Relaxed point defects in Zn2SiO4 (Pnma)

Each is one defect in a periodic cell, named by the atoms that it adds and removes. Nearby atoms may have rearranged, and its site needn't be the most stable one. Unless it was free, the lattice is the bulk crystal's, which may come from another functional.

Fe in place of one Zn atom (FeO64Si16Zn31, atomic moments summing to 3.8 μB), loosely relaxed in HSE06:
112
Lattice="0 -6.6572 -10.1281 0 6.6572 -10.1281 10.2786 -6.6572 0" pbc="T T T"
Zn 6.712 -3.326 -18.6
O 1.186 -1.702 -18.441
O 9.146 -4.984 -16.999
Zn 3.543 -3.334 -16.842
Si 0.955 -1.688 -16.829
O 6.81 -2.998 -16.669
O 4.523 -1.67 -16.512
O 9.664 -8.329 -16.418
O 1.676 -0.341 -16.256
O 1.685 -3.008 -16.221
Zn 8.695 -6.659 -16.081
Zn 8.678 -3.322 -16.07
Si 6.085 -1.666 -16.073
O 4.002 -5 -15.92
O 6.281 -1.665 -14.457
Si 4.196 -4.999 -14.302
Zn 1.607 -3.337 -14.295
Zn 1.596 0.004 -14.323
O 8.61 -6.327 -14.15
O 8.601 -3.667 -14.142
O 0.618 1.665 -13.992
O 5.76 -4.999 -13.866
O 3.458 -6.321 -13.703
O 3.476 -3.663 -13.708
O 3.462 0.335 -13.718
Si 9.334 -4.996 -13.551
Zn 6.747 -6.656 -13.539
Zn 6.736 -3.335 -13.54
Zn 6.74 0.003 -13.538
O 1.136 -1.66 -13.399
O 9.134 -5 -11.935
Zn 3.505 -6.659 -11.767
Zn 3.554 -3.327 -11.779
Si 0.944 -1.659 -11.782
Zn 3.537 -0.001 -11.787
O 6.799 -9.646 -11.612
O 6.812 -6.989 -11.607
O 6.804 -3 -11.609
O 6.816 -0.336 -11.609
O 4.51 -8.312 -11.449
O 4.521 -1.658 -11.446
O 9.661 -8.323 -11.337
O 9.646 -1.676 -11.345
O 1.639 -6.988 -11.196
O 1.686 -2.983 -11.192
O 1.67 -0.326 -11.188
O 1.673 3.667 -11.19
Zn 8.663 -9.976 -11.009
Si 6.074 -8.314 -11.015
Zn 8.678 -6.663 -11.005
Zn 8.668 -3.337 -11.009
Si 6.086 -1.664 -11.013
Zn 8.684 -0.004 -11.017
O 3.996 1.666 -10.862
O 3.988 -4.997 -10.849
O 6.265 -8.316 -9.397
O 6.292 -1.665 -9.397
Zn 1.624 -3.294 -9.26
Zn 1.6 0.009 -9.257
Zn 1.618 3.308 -9.265
Fe 1.544 -6.633 -9.214
Si 4.201 -4.994 -9.234
Si 4.202 1.656 -9.246
O 8.569 -10.3 -9.079
O 8.607 -6.328 -9.075
O 8.603 -3.667 -9.078
O 8.63 0.348 -9.085
O 0.6 -4.929 -8.947
O 0.617 1.664 -8.927
O 5.766 -4.995 -8.804
O 5.765 1.651 -8.811
O 3.467 0.327 -8.654
O 3.464 -6.31 -8.627
O 3.477 -3.654 -8.649
O 3.477 2.985 -8.646
Si 9.321 -11.614 -8.49
Zn 6.742 -6.657 -8.473
Si 9.335 -4.995 -8.483
Zn 6.74 -3.333 -8.473
Zn 6.762 0.001 -8.482
O 1.142 -1.649 -8.327
O 9.143 -4.995 -6.866
Zn 3.553 -6.661 -6.705
Zn 3.548 -3.321 -6.717
Si 0.948 -1.658 -6.71
Zn 3.54 -0.002 -6.721
O 6.831 -0.337 -6.552
O 6.815 -6.995 -6.542
O 6.815 -2.996 -6.544
O 4.53 -1.659 -6.393
O 9.663 -8.321 -6.27
O 1.681 -2.99 -6.125
O 1.677 -0.329 -6.113
Si 6.093 -1.66 -5.953
Zn 8.681 -6.66 -5.941
Zn 8.681 -3.329 -5.944
O 4.003 -4.988 -5.794
O 6.284 -1.661 -4.336
Si 4.195 -4.99 -4.177
Zn 1.601 -3.332 -4.194
Zn 1.597 0.002 -4.182
O 8.604 -6.321 -4.012
O 8.603 -3.66 -4.013
O 0.617 1.664 -3.848
O 5.756 -4.993 -3.734
O 3.466 -3.66 -3.586
Si 9.331 -4.989 -3.417
Zn 6.737 -3.328 -3.414
O 1.128 -1.671 -3.279
O 9.127 -4.986 -1.801
Zn 3.541 -3.321 -1.658
Si 0.93 -1.669 -1.661

Fe in place of one Zn atom (FeO64Si16Zn31, charge +2, atomic moments summing to 3.8 μB), loosely relaxed in HSE06:
112
Lattice="0 -6.6572 -10.1281 0 6.6572 -10.1281 10.2786 -6.6572 0" pbc="T T T"
Si 9.328 -5.013 -18.612
Zn 6.755 -3.341 -18.613
O 1.165 -1.604 -18.476
O 9.17 -4.999 -16.998
Zn 3.565 -3.333 -16.856
Si 0.946 -1.652 -16.829
O 6.823 -2.996 -16.683
O 4.531 -1.661 -16.54
O 9.66 -8.322 -16.43
O 1.687 -2.981 -16.273
O 1.67 -0.314 -16.257
Zn 8.674 -6.658 -16.071
Zn 8.684 -3.33 -16.077
Si 6.094 -1.667 -16.085
O 4.002 -4.995 -15.931
O 6.276 -1.668 -14.468
Si 4.2 -4.99 -14.318
Zn 1.603 -3.325 -14.333
Zn 1.592 0.02 -14.308
O 8.617 -6.312 -14.146
O 8.602 -3.664 -14.149
O 0.626 1.687 -13.979
O 5.759 -4.997 -13.865
O 3.456 -6.309 -13.709
O 3.467 -3.661 -13.723
O 3.464 0.347 -13.72
Zn 6.753 -6.655 -13.537
Si 9.34 -4.982 -13.538
Zn 6.737 -3.329 -13.542
Zn 6.732 -0.003 -13.546
O 1.143 -1.661 -13.409
O 9.134 -4.984 -11.926
Zn 3.582 -6.663 -11.807
Zn 3.52 -3.322 -11.798
Si 0.932 -1.665 -11.793
Zn 3.536 -0.005 -11.788
Si 0.939 4.975 -11.751
O 6.811 -9.65 -11.613
O 6.809 -6.993 -11.609
O 6.802 -2.998 -11.615
O 6.792 -0.344 -11.617
O 4.503 -1.673 -11.451
O 4.516 -8.32 -11.436
O 9.648 -8.316 -11.356
O 9.661 -1.657 -11.315
O 1.65 -3.005 -11.193
O 1.67 -0.345 -11.187
O 1.678 3.655 -11.168
O 1.689 -7.019 -11.073
Zn 8.678 -9.98 -11.019
Si 6.085 -8.323 -11.006
Zn 8.677 -6.652 -11.005
Zn 8.659 -3.327 -10.995
Si 6.067 -1.674 -11.011
Zn 8.642 0 -11.02
O 3.955 -4.998 -10.853
O 4.001 1.66 -10.87
O 6.288 -8.329 -9.392
O 6.27 -1.679 -9.397
Zn 1.597 -3.305 -9.266
Zn 1.597 0.003 -9.26
Si 4.205 1.662 -9.255
Zn 1.62 3.292 -9.252
Fe 1.622 -6.658 -9.231
Si 4.179 -4.971 -9.246
O 8.639 -10.333 -9.088
O 8.61 -6.321 -9.077
O 8.597 -3.662 -9.069
O 8.62 0.31 -9.079
O 0.644 -5.063 -8.929
O 0.619 1.667 -8.911
O 5.726 -5.019 -8.789
O 5.768 1.657 -8.814
O 3.462 0.341 -8.655
O 3.477 2.997 -8.657
O 3.382 -6.302 -8.646
O 3.444 -3.658 -8.642
Zn 6.757 -6.665 -8.474
Si 9.332 -4.991 -8.475
Zn 6.73 -3.344 -8.468
Zn 6.735 -0.015 -8.48
O 1.128 -1.666 -8.332
O 9.139 -4.992 -6.858
Zn 3.564 -6.659 -6.661
Zn 3.538 -3.309 -6.711
Si 0.937 -1.66 -6.717
Zn 3.541 0.003 -6.732
O 6.82 -6.991 -6.545
O 6.803 -2.996 -6.541
O 6.818 -0.337 -6.549
O 4.518 -1.654 -6.386
O 9.658 -8.319 -6.261
O 1.673 -2.979 -6.104
O 1.674 -0.333 -6.121
Zn 8.679 -6.654 -5.94
Zn 8.668 -3.328 -5.946
Si 6.082 -1.66 -5.945
O 4.004 -4.979 -5.802
O 6.282 -1.658 -4.33
Si 4.201 -4.982 -4.185
Zn 1.605 -3.305 -4.174
Zn 1.597 0.019 -4.204
O 8.603 -6.316 -4.01
O 8.606 -3.663 -4.014
O 0.621 1.674 -3.863
O 5.762 -4.989 -3.742
O 3.47 -3.655 -3.583
Si 9.338 -4.989 -3.412
Zn 6.739 -3.324 -3.413
O 1.173 -1.627 -3.226
O 9.149 -4.997 -1.796
Zn 3.551 -3.332 -1.652
